Relaxed structures from a DFT study of these cases:
- bis(ethylcyclopentadienyl)ruthenium adsorbed on a full inhibitor layer of pyridine (bound by pyridine → pyridine*; 2.5 per nm²) on bare Ru(0001)
- the reaction Ru(EtCp)2 → C14H17Ru* + H* (by C-H scission; Ru(EtCp)2 = bis(ethylcyclopentadienyl)ruthenium) at a full inhibitor layer of pyridine (bound by pyridine → pyridine*; 2.5 per nm²) on bare Ru(0001)
- bis(ethylcyclopentadienyl)ruthenium adsorbed on a full inhibitor layer of pyridine (bound by pyridine → pyridine*; 2.5 per nm²), less one molecule per cell, on bare Ru(0001)
- the reaction Ru(EtCp)2 → C14H17Ru* + H* (by C-H scission; Ru(EtCp)2 = bis(ethylcyclopentadienyl)ruthenium) at a full inhibitor layer of pyridine (bound by pyridine → pyridine*; 2.5 per nm²), less one molecule per cell, on bare Ru(0001)

They can include metastable forms and reference structures, such as a clean host or a free molecule. Learned potentials proposed many of the starting structures, and made any amorphous part.

A slab (C15H15N3Ru100), relaxed in r2SCAN+rVV10 with the first 50 atoms held:
133
Lattice="13.485 0 0 -6.7425 11.6784 0 0 0 22.5" pbc="T T F"
Ru 0 1.557 6
Ru 2.697 1.557 6
Ru 5.394 1.557 6
Ru 8.091 1.557 6
Ru 10.788 1.557 6
Ru -1.349 3.893 6
Ru 1.348 3.893 6
Ru 4.045 3.893 6
Ru 6.742 3.893 6
Ru 9.439 3.893 6
Ru -2.697 6.229 6
Ru 0 6.229 6
Ru 2.697 6.229 6
Ru 5.394 6.229 6
Ru 8.091 6.229 6
Ru -4.046 8.564 6
Ru -1.349 8.564 6
Ru 1.348 8.564 6
Ru 4.045 8.564 6
Ru 6.742 8.564 6
Ru -5.394 10.9 6
Ru -2.697 10.9 6
Ru 0 10.9 6
Ru 2.697 10.9 6
Ru 5.394 10.9 6
Ru 1.348 0.779 8.126
Ru 4.045 0.779 8.126
Ru 6.742 0.779 8.126
Ru 9.439 0.779 8.126
Ru 12.136 0.779 8.126
Ru 0 3.114 8.126
Ru 2.697 3.114 8.126
Ru 5.394 3.114 8.126
Ru 8.091 3.114 8.126
Ru 10.788 3.114 8.126
Ru -1.349 5.45 8.126
Ru 1.348 5.45 8.126
Ru 4.045 5.45 8.126
Ru 6.742 5.45 8.126
Ru 9.439 5.45 8.126
Ru -2.697 7.786 8.126
Ru 0 7.786 8.126
Ru 2.697 7.786 8.126
Ru 5.394 7.786 8.126
Ru 8.091 7.786 8.126
Ru -4.046 10.121 8.126
Ru -1.349 10.121 8.126
Ru 1.348 10.121 8.126
Ru 4.045 10.121 8.126
Ru 6.742 10.121 8.126
Ru -0.005 1.551 10.239
Ru 2.702 1.552 10.235
Ru 10.788 1.564 10.235
Ru -1.359 3.88 10.242
Ru 1.356 3.893 10.238
Ru -2.714 6.226 10.235
Ru 0.01 6.225 10.22
Ru 5.393 6.223 10.249
Ru -4.046 8.571 10.246
Ru -1.355 8.566 10.241
Ru 4.048 8.56 10.238
Ru 6.748 8.561 10.245
Ru -2.69 10.897 10.248
Ru 5.395 1.557 10.257
Ru 8.091 1.556 10.252
Ru 4.05 3.893 10.267
Ru 6.743 3.89 10.261
Ru 9.449 3.886 10.26
Ru 2.7 6.224 10.252
Ru 8.08 6.226 10.255
Ru 1.35 8.571 10.251
Ru -5.39 10.886 10.258
Ru -0.001 10.902 10.262
Ru 2.692 10.89 10.254
Ru 5.391 10.887 10.272
Ru 1.356 0.778 12.267
Ru 4.053 0.82 12.293
Ru 6.748 0.776 12.301
Ru 9.431 0.811 12.288
Ru 12.149 0.769 12.279
Ru 0.015 3.051 12.329
Ru 2.736 3.091 12.293
Ru 5.414 3.114 12.308
Ru 8.093 3.109 12.306
Ru 1.324 5.413 12.337
Ru 4.05 5.405 12.309
Ru 6.733 5.407 12.3
Ru 9.399 5.43 12.284
Ru -1.386 5.458 12.313
Ru -2.686 7.776 12.305
Ru -0.007 7.781 12.265
Ru 5.404 7.763 12.324
Ru -1.304 10.127 12.309
Ru 1.314 10.147 12.324
Ru 6.755 10.174 12.29
Ru 10.797 3.087 12.405
Ru 2.639 7.761 12.361
Ru 8.099 7.77 12.376
Ru 4.043 10.143 12.363
Ru -4.062 10.185 12.427
C -1.792 3.535 14.441
C 0.706 3.695 14.416
N 0.734 5.085 14.36
C -0.523 5.693 14.386
C 3.871 7.169 14.355
C -4.206 7.465 14.418
N -2.878 7.891 14.387
N 5.057 7.877 14.397
C 2.509 9.201 14.406
C -2.671 9.252 14.358
C 4.951 9.258 14.434
C -0.476 2.912 14.498
C -1.753 4.99 14.47
C 2.583 7.771 14.506
C 8.169 8.341 14.515
H -1.632 9.559 14.543
C -5.046 9.77 14.495
C 3.725 9.966 14.516
H 3.973 6.099 14.581
C -3.698 10.222 14.563
H 1.66 3.24 14.685
H 9.141 6.427 14.716
H -0.524 6.746 14.672
H 1.57 9.691 14.678
H 5.858 9.769 14.732
H -5.81 10.458 14.839
H -0.389 1.897 14.871
H -2.6 5.53 14.865
H 1.769 7.175 14.898
H 7.24 7.968 14.931
H 3.698 10.964 14.937
H -3.44 11.202 14.944
H 10.891 3.049 14.998
